Relaxed structures: Fm-3m Pt(100) on F-43m BeTe(100)

4 cells of Pt(100) on 2 of BeTe(100), with [01-1] along [001]; the film is strained by +1.4% and +1.4% in the plane and −2.3% along its normal. The learned potential PET-MAD placed the film on the substrate, for up to three pairs of terminations. DFT then relaxed up to 6 Å on each side of the interface, with the rest of the substrate held and the rest of the film rigid, and the same atoms of each slab alone.

The interface (Be14Pt24Te14), relaxed in r2SCAN+rVV10:
52
Lattice="3.9915 3.9915 0 -3.9915 3.9915 0 0 0 44.8" pbc="T T F"
Te -1.99 3.984 7.21
Be -3.439 3.992 8.968
Be -0.546 3.994 8.974
Te 0 1.996 10.22
Te 0.002 5.991 10.222
Be 1.996 2.022 11.645
Be 1.996 5.963 11.645
Te -1.996 3.992 13.048
Te 1.996 3.992 13.048
Be 0 0 14.459
Be 0 3.991 14.459
Te 0 1.996 15.87
Te 0 5.987 15.87
Be -1.996 1.996 17.281
Be 1.996 1.996 17.281
Te -1.996 3.992 18.692
Te 1.996 3.992 18.692
Be 0 0 20.104
Be 0 3.991 20.104
Te 0 1.997 21.518
Te -0.001 5.988 21.486
Be -1.961 5.989 22.933
Be 1.959 5.989 22.932
Te -2 3.994 24.285
Te 1.997 3.994 24.285
Te -0.002 2.003 26.273
Be -1.998 3.998 26.733
Be 1.994 3.998 26.733
Pt -0.002 4.048 27.969
Pt -1.947 5.994 27.957
Pt 1.944 5.994 27.956
Pt -0.002 7.94 27.97
Pt -0.002 5.994 29.933
Pt -0.002 2.003 30.006
Pt -1.998 3.998 30.017
Pt 1.994 3.998 30.017
Pt -0.002 0.004 31.934
Pt 2.002 2.002 31.933
Pt -0.002 4.001 31.934
Pt 1.986 5.994 31.933
Pt -0.002 2.002 33.839
Pt -1.998 3.998 33.839
Pt 1.994 3.998 33.839
Pt -0.002 5.994 33.839
Pt -0.001 0.006 35.754
Pt -1.996 2.002 35.754
Pt 1.995 2.002 35.754
Pt 0 3.998 35.754
Pt -0.001 2.003 37.621
Pt -1.996 3.999 37.621
Pt 1.995 3.999 37.621
Pt -0.001 5.994 37.621

The strained slab of Fm-3m Pt(100) alone (Pt24), relaxed in r2SCAN+rVV10:
24
Lattice="3.9915 3.9915 0 -3.9915 3.9915 0 0 0 23.04" pbc="T T F"
Pt -0.001 0.009 6.785
Pt -1.997 2.005 6.785
Pt 1.995 2.006 6.785
Pt -0.001 4.002 6.785
Pt -0.001 2.006 8.659
Pt -1.997 4.001 8.66
Pt 1.995 4.001 8.66
Pt -0.001 5.997 8.66
Pt -0.002 0.01 10.564
Pt -1.998 2.005 10.564
Pt 1.994 2.005 10.564
Pt -0.002 4.001 10.564
Pt -0.002 2.005 12.476
Pt -1.998 4.001 12.476
Pt 1.993 4.001 12.476
Pt -0.002 5.997 12.476
Pt -0.001 0.009 14.39
Pt -1.997 2.005 14.39
Pt 1.995 2.005 14.39
Pt -0.001 4 14.39
Pt -0.001 2.006 16.258
Pt -1.997 4.001 16.258
Pt 1.995 4.001 16.258
Pt -0.001 5.997 16.258

The interface (Be14Pt24Te14), relaxed in r2SCAN+rVV10:
52
Lattice="3.9915 3.9915 0 -3.9915 3.9915 0 0 0 43.2" pbc="T T F"
Te -1.991 3.789 7.029
Te 1.998 4.192 7.032
Be -1.915 5.987 7.275
Be 0.003 0.01 8.494
Be 0.004 3.984 8.497
Te -0.015 5.99 9.944
Te 0.015 1.995 9.953
Be -1.996 1.996 11.35
Be 1.996 1.996 11.35
Te -1.996 3.992 12.761
Te 1.996 3.992 12.761
Be 0 0 14.172
Be 0 3.991 14.172
Te 0 1.996 15.584
Te 0 5.987 15.584
Be -1.996 1.996 16.995
Be 1.996 1.996 16.995
Te -1.996 3.992 18.406
Te 1.996 3.992 18.406
Be -0.002 3.992 19.803
Be 3.99 3.992 19.818
Te -0.012 2.009 21.219
Te -0.012 5.975 21.219
Be 1.979 2.001 22.646
Be 1.98 5.985 22.646
Te -2.084 3.993 23.973
Te 2.099 3.993 23.98
Be -0.03 3.997 25.473
Pt -2.121 3.997 26.543
Pt 2.032 3.997 26.545
Pt -0.041 2.015 26.67
Pt -0.041 5.978 26.67
Pt 1.953 2.001 28.564
Pt -0.044 3.997 28.559
Pt 3.948 3.997 28.596
Pt 1.953 5.992 28.564
Pt -0.045 2.019 30.48
Pt -2.046 3.997 30.511
Pt 1.957 3.997 30.511
Pt -0.045 5.974 30.48
Pt 1.951 2.001 32.401
Pt -0.045 3.997 32.401
Pt 3.947 3.997 32.401
Pt 1.951 5.992 32.401
Pt -0.043 2 34.316
Pt -2.039 3.996 34.316
Pt 1.952 3.996 34.316
Pt -0.043 5.992 34.316
Pt 1.952 2.001 36.183
Pt -0.043 3.997 36.183
Pt 3.948 3.997 36.183
Pt 1.952 5.993 36.183
